Relaxed point defects in BeSnAsP (Cc)

Each is one defect in a periodic cell, named by the atoms that it adds and removes. Nearby atoms may have rearranged, and its site needn't be the most stable one. Unless it was free, the lattice is the bulk crystal's, which may come from another functional.

Cd in place of one Sn atom (As12Be12CdP12Sn11, charge -2), relaxed in r2SCAN:
48
Lattice="-3.8721 -7.7935 5.5333 3.8721 -7.7935 -5.5333 7.8281 -3.8967 5.5293" pbc="T T T"
Sn 5.944 -8.8 -2.759
Cd 2.07 -4.929 -2.762
P 4.136 -12.479 -1.384
As 3.738 -8.955 -1.386
Be 3.904 -10.778 -0.012
Sn 0.039 -10.661 0.04
Sn 7.968 -10.689 0.038
Sn 4.023 -6.733 -0.029
Sn 0.087 -2.96 -0.034
P 6.112 -14.797 1.39
As 1.788 -14.406 1.38
P 2.192 -10.895 1.378
P 10.041 -10.948 1.369
As 5.713 -10.509 1.366
P 6.11 -7.023 1.392
As 1.796 -6.613 1.352
P 2.204 -3.111 1.38
Be 9.773 -12.598 2.72
Be 1.964 -4.81 2.74
Be 5.885 -16.487 2.774
Sn 5.994 -12.681 2.775
Be 1.963 -12.574 2.773
Sn 2.05 -8.79 2.762
Be 5.875 -8.706 2.787
Sn -1.85 -4.899 2.768
Sn 5.973 -4.919 2.772
As 3.768 -12.857 4.113
P 8.097 -12.468 4.146
As -0.154 -8.975 4.139
As 7.653 -8.995 4.127
P 4.15 -8.578 4.146
As 3.752 -5.061 4.136
As 7.668 -16.759 4.168
P 4.176 -16.372 4.162
P 0.309 -12.448 4.171
Be 7.812 -18.629 5.511
Be 3.958 -14.652 5.528
Be 0.065 -10.805 5.529
Be 7.804 -10.76 5.5
Sn 4.032 -10.689 5.532
Be 3.935 -6.884 5.516
Sn 0.122 -6.795 5.54
As 5.698 -14.406 6.921
P 6.129 -10.907 6.933
As 1.841 -10.502 6.938
As 5.731 -6.62 6.914
Be 5.871 -12.616 8.245
P 4.21 -12.51 9.675

Cd in place of one Sn atom (As12Be12CdP12Sn11, atomic moments summing to 1.1 μB), relaxed in r2SCAN:
48
Lattice="-3.8721 -7.7935 5.5333 3.8721 -7.7935 -5.5333 7.8281 -3.8967 5.5293" pbc="T T T"
Sn 5.935 -8.796 -2.764
Be 1.95 -8.693 -2.758
Cd 2.112 -4.942 -2.738
P 4.144 -12.476 -1.386
As 3.74 -8.956 -1.384
Be 3.887 -10.78 -0.021
Sn 0.068 -10.676 0.038
Sn 7.896 -10.701 -0.009
Be 0.026 -6.893 -0.026
Sn 4.016 -6.746 -0.025
Sn 0.143 -2.912 -0.016
P 9.972 -10.974 1.332
P 6.115 -14.799 1.388
As 1.795 -14.405 1.384
P 2.197 -10.901 1.388
As 5.683 -10.518 1.361
P 6.101 -7.015 1.384
As 1.809 -6.613 1.362
P 2.231 -3.111 1.389
Be 5.862 -8.703 2.732
Be 1.959 -4.807 2.74
Be 5.881 -16.48 2.772
Sn 5.978 -12.688 2.761
Be 1.964 -12.585 2.763
Sn 2.065 -8.792 2.759
Be -1.922 -8.707 2.79
Sn -1.835 -4.91 2.785
Sn 5.965 -4.915 2.769
P 4.171 -16.377 4.149
As 3.77 -12.868 4.128
P 8.08 -12.484 4.136
As 7.594 -8.976 4.137
As 3.747 -5.084 4.12
As 7.664 -16.759 4.157
P 0.308 -12.449 4.179
As -0.125 -8.97 4.162
P 4.168 -8.587 4.16
Be 7.819 -18.585 5.539
Be 3.919 -14.683 5.518
Be 0.082 -10.79 5.544
Sn 4.024 -10.7 5.537
Be 3.938 -6.876 5.514
Sn 0.129 -6.783 5.543
As 5.667 -14.363 6.888
P 6.151 -10.918 6.898
As 1.849 -10.5 6.948
As 5.747 -6.623 6.883
P 4.2 -12.484 9.685

Cd in place of one Sn atom (As12Be12CdP12Sn11, charge +2), relaxed in r2SCAN:
48
Lattice="-3.8721 -7.7935 5.5333 3.8721 -7.7935 -5.5333 7.8281 -3.8967 5.5293" pbc="T T T"
Cd 2.455 -5.118 -2.853
Sn 5.93 -8.807 -2.765
Be 1.928 -8.763 -2.744
P 4.125 -12.49 -1.367
As 3.73 -8.989 -1.385
Sn 3.947 -6.773 -0.05
Be 3.852 -10.802 -0.017
Sn 7.882 -10.699 -0.016
Sn 0.171 -2.83 -0.027
Be -0.015 -14.659 0.05
Sn 0.014 -10.747 0.112
Be 0.031 -7.224 0.213
P 9.935 -11.083 1.325
As 5.654 -10.51 1.336
P 6.122 -14.78 1.396
As 1.796 -14.411 1.403
P 2.178 -10.911 1.421
P 6.069 -6.947 1.363
As 1.794 -6.611 1.392
P 2.237 -3.122 1.386
Be 5.788 -8.672 2.63
Be 5.85 -16.452 2.776
Sn 5.956 -12.668 2.76
Be 2.005 -12.614 2.773
Sn 2.084 -8.802 2.789
Be -1.962 -8.681 2.822
Sn -1.843 -4.92 2.813
Sn 5.938 -4.86 2.785
Be 1.937 -4.795 2.758
As 7.874 -8.444 3.529
As 3.787 -12.88 4.149
As 3.723 -5.096 4.125
As 7.626 -16.773 4.163
P 4.154 -16.377 4.161
P 8.048 -12.522 4.16
As -0.136 -8.967 4.17
P 4.223 -8.591 4.166
P 0.431 -12.434 4.26
Be 3.884 -14.688 5.517
Be 0.066 -10.764 5.546
Sn 4.018 -10.704 5.544
Be 3.946 -6.864 5.533
Sn 0.13 -6.792 5.56
P 6.114 -10.929 6.935
As 1.848 -10.46 6.946
As 5.777 -6.685 6.862
As 5.486 -14.394 7.076
P 4.175 -12.386 9.704

Cd in place of one Sn atom (As12Be12CdP12Sn11, charge -1, atomic moments summing to 0.6 μB), relaxed in r2SCAN:
48
Lattice="-3.8721 -7.7935 5.5333 3.8721 -7.7935 -5.5333 7.8281 -3.8967 5.5293" pbc="T T T"
Sn 5.937 -8.8 -2.768
Be 1.955 -8.666 -2.774
Cd 2.068 -4.97 -2.712
P 4.138 -12.474 -1.385
As 3.741 -8.947 -1.381
Be 3.9 -10.776 -0.014
Sn 0.078 -10.671 0.016
Sn 7.925 -10.694 0.006
Sn 4.018 -6.729 -0.025
Sn 0.101 -2.951 -0.021
P 10.025 -10.946 1.314
P 6.11 -14.797 1.387
As 1.794 -14.404 1.378
P 2.201 -10.896 1.387
As 5.701 -10.509 1.372
P 6.101 -7.023 1.399
As 1.799 -6.608 1.353
P 2.209 -3.112 1.384
Be 1.959 -4.81 2.739
Be 5.881 -16.484 2.769
Sn 5.984 -12.688 2.768
Be 1.966 -12.582 2.775
Sn 2.053 -8.781 2.761
Be -1.936 -8.731 2.771
Be 5.859 -8.706 2.786
Sn -1.841 -4.902 2.77
Sn 5.967 -4.916 2.775
P 4.169 -16.376 4.149
As 3.779 -12.866 4.134
P 8.085 -12.459 4.14
As 7.648 -8.982 4.118
As 3.745 -5.075 4.128
As 7.67 -16.764 4.15
P 0.317 -12.439 4.166
As -0.135 -8.973 4.154
P 4.149 -8.579 4.152
Be 7.83 -18.616 5.507
Be 3.932 -14.686 5.528
Be 0.064 -10.803 5.539
Be 7.818 -10.766 5.514
Sn 4.023 -10.686 5.537
Be 3.929 -6.879 5.518
Sn 0.126 -6.789 5.537
As 5.704 -14.39 6.881
P 6.134 -10.932 6.919
As 1.838 -10.503 6.943
As 5.737 -6.598 6.902
P 4.208 -12.512 9.677
